Relaxed structures from a DFT study of Te on Si's site at the Lomer edge dislocation in Si (Fd-3m)

They can include metastable forms and reference structures, such as a clean host or a free molecule. Learned potentials proposed many of the starting structures, and made any amorphous part.

The defect in the dipole's cell (Si559Te, charge +1, net moment 1 μB), relaxed in r2SCAN:
560
Lattice="19.118 -19.3038 -1.9265 19.1181 19.3038 1.9234 0 0 15.3992" pbc="T T T"
Si 19.213 -17.244 0.002
Si 21.227 -15.863 -0.001
Si 17.412 -15.825 0.006
Si 15.891 -11.683 -0.001
Si 19.628 -11.738 -0.001
Si 23.466 -11.732 -0.002
Si 12.125 -11.561 -0.001
Si 25.446 -10.369 -0.001
Si 10.194 -10.296 -0.001
Si 14.047 -10.297 -0.001
Si 17.78 -10.322 -0.001
Si 21.549 -10.345 -0.001
Si 8.276 -6.476 0
Si 12.112 -6.476 0
Si 15.817 -6.315 0
Si 19.513 -6.199 0
Si 23.37 -6.175 0.002
Si 27.309 -6.053 -0.002
Si 31.322 -6.061 0.002
Si 10.193 -5.24 0
Si 6.496 -5.026 0
Si 13.892 -5.025 0
Si 17.564 -4.816 -0.001
Si 21.37 -4.806 0
Si 25.248 -4.738 0.007
Si 33.379 -4.741 0.009
Si 9.004 -1.246 0
Si 11.383 -1.246 0
Si 5.423 -0.765 0.001
Si 14.963 -0.764 0
Si 1.563 -0.706 0.003
Si 18.823 -0.706 0.002
Si 22.682 -0.66 0.006
Si 35.941 -0.661 0.005
Si 26.565 -0.484 0.043
Si 32.05 -0.49 0.041
Si 29.322 -4.689 0.144
Si 18.862 -18.59 1.924
Si 17.589 -14.476 1.93
Si 21.4 -14.493 1.924
Si 19.538 -13.101 1.926
Si 23.399 -13.133 1.924
Si 15.824 -12.997 1.923
Si 10.194 -9.016 1.925
Si 14.045 -9.014 1.925
Si 17.775 -8.988 1.925
Si 21.542 -8.957 1.924
Si 25.437 -8.936 1.925
Si 29.313 -8.924 1.921
Si 8.264 -7.75 1.925
Si 12.123 -7.75 1.925
Si 15.887 -7.626 1.925
Si 19.617 -7.565 1.925
Si 23.456 -7.572 1.927
Si 27.366 -7.488 1.934
Si 10.193 -3.994 1.924
Si 6.587 -3.725 1.925
Si 13.801 -3.725 1.924
Si 17.377 -3.461 1.924
Si 21.196 -3.436 1.925
Si 25.136 -3.339 1.928
Si 33.49 -3.34 1.929
Si 29.313 -3.082 1.942
Si 8.506 -2.478 1.924
Si 11.881 -2.479 1.925
Si 4.994 -2.098 1.925
Si 15.392 -2.097 1.924
Si 19.182 -2.05 1.924
Si 23.031 -2.015 1.926
Si 35.593 -2.016 1.926
Si 27.023 -1.888 1.92
Si 31.601 -1.891 1.923
Si 7.943 1.897 1.925
Si 12.443 1.897 1.925
Si 3.948 2.024 1.926
Si 16.439 2.025 1.925
Si 20.292 2.06 1.927
Si 24.068 2.127 1.944
Si 34.551 2.124 1.941
Si 27.622 2.469 1.917
Si 31 2.467 1.917
Si 10.193 3.113 1.925
Si 6.05 3.346 1.925
Si 14.336 3.345 1.925
Si 18.278 3.441 1.925
Si 22.091 3.481 1.933
Si 25.698 3.717 1.922
Si 32.923 3.716 1.921
Si 29.312 3.984 1.919
Si 8.256 7.485 1.925
Si 12.132 7.484 1.925
Si 16.039 7.57 1.925
Si 19.879 7.565 1.925
Si 23.614 7.621 1.924
Si 27.381 7.743 1.923
Si 10.194 8.926 1.927
Si 14.06 8.932 1.926
Si 17.957 8.957 1.925
Si 21.726 8.983 1.924
Si 25.458 9.006 1.924
Si 23.689 12.989 1.924
Si 16.138 13.126 1.929
Si 19.993 13.103 1.926
Si 18.136 14.497 1.926
Si 21.942 14.487 1.924
Si 19.207 -17.246 3.848
Si 21.223 -15.864 3.848
Si 17.398 -15.839 3.848
Si 15.889 -11.685 3.849
Si 19.63 -11.735 3.849
Si 23.467 -11.731 3.848
Si 12.124 -11.563 3.849
Si 10.194 -10.296 3.85
Si 14.046 -10.298 3.849
Si 17.778 -10.323 3.849
Si 21.55 -10.344 3.849
Si 8.275 -6.475 3.85
Si 12.112 -6.475 3.849
Si 15.82 -6.313 3.849
Si 19.52 -6.196 3.849
Si 23.385 -6.166 3.849
Si 27.342 -6.027 3.849
Si 31.282 -6.029 3.849
Si 10.193 -5.239 3.849
Si 6.493 -5.025 3.85
Si 13.894 -5.025 3.849
Si 17.569 -4.817 3.848
Si 21.383 -4.807 3.849
Si 25.275 -4.739 3.85
Si 9.003 -1.246 3.849
Si 11.384 -1.246 3.85
Si 14.969 -0.765 3.849
Si 18.837 -0.708 3.85
Si 35.917 -0.663 3.85
Si 7.55 0.546 3.849
Si 12.836 0.546 3.849
Si 16.774 0.67 3.849
Si 20.644 0.714 3.849
Si 24.512 0.771 3.85
Si 34.112 0.771 3.848
Si 28.12 1.241 3.845
Si 30.503 1.24 3.846
Si 10.193 4.575 3.85
Si 6.172 4.744 3.85
Si 14.214 4.743 3.85
Si 18.106 4.811 3.85
Si 25.609 5.019 3.847
Si 33.014 5.019 3.846
Si 29.312 5.229 3.846
Si 23.681 6.308 3.848
Si 27.393 6.467 3.847
Si 31.231 6.467 3.847
Si 21.731 10.316 3.85
Si 25.46 10.289 3.849
Si 23.619 11.678 3.849
Si 22.128 15.842 3.849
Si 20.323 17.253 3.849
Si 25.447 -10.368 3.85
Si 33.349 -4.74 3.851
Si 29.312 -4.571 3.855
Si 5.417 -0.765 3.85
Si 1.551 -0.708 3.851
Si 22.707 -0.663 3.851
Si 26.651 -0.538 3.85
Si 31.973 -0.538 3.851
Si 3.612 0.67 3.85
Si 21.916 4.829 3.856
Si 8.233 6.039 3.85
Si 12.154 6.038 3.85
Si 16.106 6.169 3.85
Si 19.967 6.203 3.852
Si 17.965 10.345 3.851
Si 14.071 10.364 3.853
Si 16.05 11.73 3.854
Si 19.888 11.738 3.851
Si 12.143 11.811 3.863
Si 18.31 15.867 3.851
Si 18.862 -18.59 5.772
Si 17.588 -14.477 5.767
Si 21.399 -14.494 5.772
Si 19.537 -13.103 5.77
Si 23.398 -13.134 5.772
Si 15.824 -12.998 5.774
Si 10.194 -9.016 5.774
Si 14.046 -9.013 5.773
Si 17.777 -8.987 5.773
Si 21.546 -8.954 5.773
Si 25.444 -8.93 5.772
Si 29.312 -8.92 5.772
Si 8.263 -7.75 5.774
Si 12.124 -7.749 5.774
Si 15.889 -7.626 5.773
Si 19.62 -7.564 5.773
Si 23.462 -7.568 5.773
Si 27.372 -7.479 5.772
Si 10.193 -3.994 5.774
Si 6.586 -3.724 5.774
Si 13.802 -3.724 5.774
Si 17.38 -3.46 5.773
Si 21.204 -3.436 5.773
Si 25.15 -3.338 5.772
Si 33.474 -3.339 5.773
Si 29.312 -3.096 5.772
Si 8.505 -2.478 5.774
Si 11.881 -2.479 5.774
Si 4.992 -2.099 5.775
Si 15.395 -2.098 5.773
Si 19.187 -2.052 5.773
Si 23.043 -2.019 5.773
Si 35.581 -2.019 5.772
Si 27.045 -1.892 5.772
Si 31.579 -1.893 5.772
Si 7.942 1.897 5.774
Si 12.444 1.896 5.774
Si 3.945 2.023 5.774
Si 16.443 2.023 5.773
Si 20.299 2.057 5.773
Si 24.095 2.104 5.773
Si 34.529 2.104 5.772
Si 27.621 2.473 5.772
Si 31.003 2.472 5.772
Si 10.193 3.113 5.774
Si 6.049 3.345 5.774
Si 14.338 3.345 5.774
Si 18.283 3.439 5.773
Si 22.107 3.465 5.773
Si 25.7 3.719 5.772
Si 32.924 3.719 5.772
Si 29.312 3.985 5.772
Si 8.257 7.487 5.774
Si 12.13 7.487 5.774
Si 16.039 7.57 5.776
Si 19.876 7.569 5.774
Si 23.617 7.619 5.773
Si 27.383 7.741 5.773
Si 10.194 8.931 5.775
Si 14.06 8.933 5.778
Si 17.955 8.959 5.776
Si 21.727 8.981 5.774
Si 25.46 9.005 5.773
Si 23.685 12.99 5.773
Si 16.122 13.136 5.776
Si 19.985 13.107 5.774
Si 18.123 14.497 5.775
Si 21.935 14.486 5.774
Si 19.213 -17.244 7.695
Si 21.227 -15.863 7.696
Si 17.412 -15.826 7.691
Si 15.891 -11.684 7.698
Si 19.627 -11.739 7.696
Si 23.467 -11.732 7.696
Si 12.125 -11.561 7.698
Si 25.446 -10.369 7.694
Si 10.194 -10.296 7.699
Si 14.047 -10.297 7.698
Si 17.779 -10.323 7.697
Si 21.548 -10.346 7.695
Si 8.275 -6.476 7.699
Si 12.112 -6.475 7.698
Si 15.82 -6.313 7.698
Si 19.52 -6.197 7.697
Si 23.385 -6.166 7.696
Si 27.342 -6.027 7.696
Si 31.282 -6.029 7.696
Si 10.193 -5.239 7.699
Si 6.493 -5.025 7.699
Si 13.894 -5.025 7.698
Si 17.569 -4.817 7.697
Si 21.382 -4.807 7.697
Si 25.275 -4.738 7.695
Si 33.349 -4.74 7.695
Si 29.312 -4.571 7.69
Si 9.003 -1.246 7.698
Si 11.384 -1.246 7.699
Si 5.417 -0.765 7.699
Si 14.969 -0.765 7.697
Si 1.551 -0.708 7.698
Si 18.837 -0.708 7.697
Si 22.707 -0.663 7.695
Si 35.917 -0.663 7.694
Si 26.651 -0.538 7.695
Si 31.973 -0.538 7.694
Si 7.55 0.546 7.699
Si 12.836 0.546 7.698
Si 3.612 0.67 7.699
Si 16.774 0.67 7.698
Si 20.644 0.714 7.697
Si 24.512 0.771 7.696
Si 34.112 0.771 7.695
Si 28.12 1.241 7.699
Si 30.503 1.24 7.699
Si 10.193 4.575 7.698
Si 6.173 4.744 7.698
Si 14.214 4.743 7.698
Si 18.107 4.809 7.697
Si 21.916 4.828 7.691
Si 25.61 5.019 7.699
Si 33.014 5.018 7.698
Si 29.312 5.229 7.699
Si 8.233 6.039 7.698
Si 12.153 6.039 7.698
Si 16.107 6.167 7.698
Si 19.968 6.202 7.695
Si 23.681 6.307 7.698
Si 27.393 6.466 7.698
Si 31.231 6.467 7.697
Si 17.96 10.348 7.699
Si 21.728 10.317 7.698
Si 25.46 10.29 7.698
Si 14.062 10.373 7.699
Si 16.043 11.734 7.699
Si 19.885 11.74 7.698
Si 23.617 11.678 7.698
Si 12.134 11.824 7.699
Si 22.125 15.843 7.698
Si 18.302 15.868 7.699
Si 20.318 17.252 7.698
Si 18.876 -18.586 9.62
Si 17.587 -14.478 9.621
Si 21.4 -14.493 9.622
Si 19.537 -13.103 9.622
Si 23.399 -13.133 9.621
Si 15.826 -12.995 9.623
Si 10.194 -9.016 9.623
Si 14.046 -9.014 9.622
Si 17.776 -8.988 9.622
Si 21.541 -8.958 9.62
Si 25.437 -8.937 9.62
Si 29.312 -8.924 9.623
Si 8.264 -7.75 9.623
Si 12.123 -7.75 9.623
Si 15.888 -7.626 9.622
Si 19.617 -7.565 9.621
Si 23.456 -7.573 9.617
Si 27.366 -7.489 9.611
Si 10.193 -3.994 9.623
Si 6.587 -3.725 9.623
Si 13.801 -3.725 9.623
Si 17.376 -3.461 9.622
Si 21.196 -3.436 9.621
Si 25.135 -3.339 9.616
Si 33.49 -3.34 9.616
Si 29.313 -3.082 9.603
Si 8.506 -2.478 9.623
Si 11.881 -2.479 9.623
Si 4.994 -2.098 9.624
Si 15.392 -2.097 9.623
Si 19.182 -2.051 9.622
Si 23.031 -2.015 9.62
Si 35.593 -2.016 9.618
Si 27.022 -1.888 9.625
Si 31.601 -1.89 9.622
Si 7.943 1.897 9.623
Si 12.443 1.897 9.623
Si 3.948 2.024 9.623
Si 16.439 2.025 9.621
Si 20.293 2.06 9.62
Si 24.068 2.126 9.602
Si 34.551 2.123 9.603
Si 27.622 2.469 9.628
Si 31 2.467 9.629
Si 10.193 3.113 9.623
Si 6.05 3.346 9.623
Si 14.336 3.345 9.623
Si 18.279 3.44 9.622
Si 22.091 3.48 9.614
Si 25.699 3.717 9.624
Si 32.923 3.716 9.624
Si 29.312 3.984 9.626
Si 8.257 7.487 9.623
Si 12.131 7.486 9.623
Si 16.039 7.569 9.622
Si 19.879 7.564 9.621
Si 23.615 7.62 9.621
Si 27.381 7.742 9.622
Si 10.194 8.931 9.622
Si 14.06 8.932 9.62
Si 17.957 8.956 9.622
Si 21.726 8.982 9.621
Si 25.458 9.006 9.622
Si 23.685 12.99 9.622
Si 16.122 13.136 9.623
Si 19.985 13.106 9.623
Si 18.123 14.497 9.622
Si 21.935 14.486 9.623
Si 29.322 -4.689 11.4
Si 19.212 -17.244 11.548
Si 21.226 -15.863 11.547
Si 17.408 -15.831 11.548
Si 15.891 -11.683 11.548
Si 19.628 -11.738 11.547
Si 23.466 -11.732 11.547
Si 12.125 -11.561 11.548
Si 25.446 -10.37 11.546
Si 10.194 -10.296 11.549
Si 14.048 -10.296 11.548
Si 17.78 -10.322 11.548
Si 21.549 -10.345 11.547
Si 8.275 -6.476 11.548
Si 12.112 -6.476 11.548
Si 15.817 -6.315 11.547
Si 19.513 -6.199 11.545
Si 23.37 -6.176 11.542
Si 27.309 -6.053 11.546
Si 31.322 -6.061 11.542
Si 10.193 -5.24 11.548
Si 6.495 -5.025 11.548
Si 13.892 -5.026 11.548
Si 17.564 -4.816 11.547
Si 21.37 -4.806 11.546
Si 25.248 -4.738 11.538
Si 33.379 -4.742 11.536
Si 9.004 -1.246 11.548
Si 11.383 -1.246 11.548
Si 5.423 -0.765 11.548
Si 14.963 -0.764 11.547
Si 1.563 -0.707 11.546
Si 18.823 -0.706 11.545
Si 22.682 -0.66 11.54
Si 35.941 -0.661 11.539
Si 26.565 -0.483 11.502
Si 32.049 -0.49 11.504
Si 7.553 0.547 11.548
Si 12.833 0.547 11.548
Si 3.619 0.672 11.548
Si 16.767 0.673 11.546
Si 20.629 0.718 11.545
Si 24.461 0.808 11.524
Si 34.159 0.803 11.527
Si 10.193 4.574 11.548
Si 6.172 4.743 11.548
Si 14.214 4.742 11.548
Si 18.106 4.81 11.547
Si 21.918 4.825 11.546
Si 25.606 5.021 11.546
Si 33.017 5.021 11.546
Si 29.312 5.235 11.547
Si 8.233 6.038 11.547
Si 12.154 6.038 11.547
Si 16.106 6.169 11.548
Si 19.968 6.201 11.548
Si 23.678 6.309 11.547
Si 27.391 6.468 11.547
Si 31.233 6.469 11.547
Si 17.965 10.344 11.546
Si 21.73 10.316 11.546
Si 25.46 10.289 11.547
Si 14.071 10.363 11.545
Si 16.051 11.729 11.543
Si 19.888 11.738 11.546
Si 23.618 11.678 11.546
Si 12.143 11.81 11.535
Si 22.128 15.842 11.547
Si 18.31 15.867 11.546
Si 20.323 17.253 11.547
Si 28.114 1.232 11.557
Si 30.505 1.23 11.558
Si 18.876 -18.586 13.476
Si 17.587 -14.478 13.474
Si 21.399 -14.494 13.473
Si 19.537 -13.103 13.473
Si 23.398 -13.134 13.472
Si 15.826 -12.995 13.473
Si 10.194 -9.016 13.474
Si 14.046 -9.013 13.473
Si 17.776 -8.987 13.473
Si 21.542 -8.956 13.472
Si 25.437 -8.937 13.472
Si 29.313 -8.932 13.472
Si 8.264 -7.75 13.474
Si 12.124 -7.749 13.473
Si 15.888 -7.625 13.473
Si 19.618 -7.563 13.472
Si 23.458 -7.57 13.472
Si 27.371 -7.496 13.472
Si 10.193 -3.996 13.474
Si 6.594 -3.727 13.474
Si 13.793 -3.727 13.473
Si 17.353 -3.463 13.473
Si 21.136 -3.443 13.472
Si 24.977 -3.375 13.472
Si 33.646 -3.38 13.472
Te 29.344 -2.997 13.472
Si 8.509 -2.478 13.473
Si 11.877 -2.479 13.474
Si 5.007 -2.097 13.474
Si 15.378 -2.096 13.473
Si 19.147 -2.048 13.473
Si 22.946 -2.014 13.473
Si 35.676 -2.014 13.472
Si 31.989 -1.767 13.472
Si 26.615 -1.744 13.472
Si 7.943 1.897 13.474
Si 12.443 1.897 13.473
Si 3.948 2.024 13.474
Si 16.439 2.024 13.473
Si 20.293 2.06 13.473
Si 24.079 2.118 13.473
Si 34.543 2.118 13.471
Si 27.62 2.478 13.472
Si 31.003 2.476 13.472
Si 10.193 3.113 13.473
Si 6.05 3.346 13.473
Si 14.336 3.345 13.473
Si 18.279 3.441 13.473
Si 22.097 3.474 13.473
Si 25.695 3.722 13.472
Si 32.926 3.721 13.472
Si 29.312 3.989 13.472
Si 8.256 7.485 13.473
Si 12.132 7.484 13.473
Si 16.039 7.57 13.473
Si 19.878 7.565 13.473
Si 23.614 7.621 13.472
Si 27.381 7.743 13.472
Si 10.194 8.926 13.471
Si 14.06 8.932 13.472
Si 17.957 8.957 13.473
Si 21.726 8.982 13.472
Si 25.458 9.007 13.472
Si 23.689 12.989 13.471
Si 16.139 13.125 13.468
Si 19.993 13.103 13.471
Si 18.136 14.497 13.471
Si 21.942 14.487 13.472
Si 7.553 0.547 15.399
Si 12.833 0.547 15.399
Si 3.619 0.672 15.4
Si 16.767 0.673 15.399
Si 20.629 0.718 15.4
Si 24.461 0.808 15.421
Si 34.159 0.804 15.416
Si 28.114 1.232 15.387
Si 30.505 1.23 15.387
Si 10.193 4.574 15.399
Si 6.172 4.743 15.399
Si 14.215 4.742 15.399
Si 18.106 4.81 15.399
Si 21.918 4.826 15.4
Si 25.606 5.021 15.398
Si 33.017 5.021 15.398
Si 29.312 5.235 15.397
Si 8.233 6.038 15.399
Si 12.154 6.037 15.399
Si 16.106 6.169 15.399
Si 19.968 6.201 15.399
Si 23.679 6.309 15.398
Si 27.391 6.468 15.397
Si 31.233 6.469 15.397
Si 17.964 10.345 15.399
Si 21.73 10.317 15.398
Si 25.46 10.29 15.398
Si 14.071 10.364 15.399
Si 16.049 11.732 15.399
Si 19.887 11.74 15.398
Si 23.618 11.678 15.397
Si 12.138 11.806 15.399
Si 22.151 15.839 15.398
Si 18.368 15.859 15.398
Si 20.356 17.255 15.398
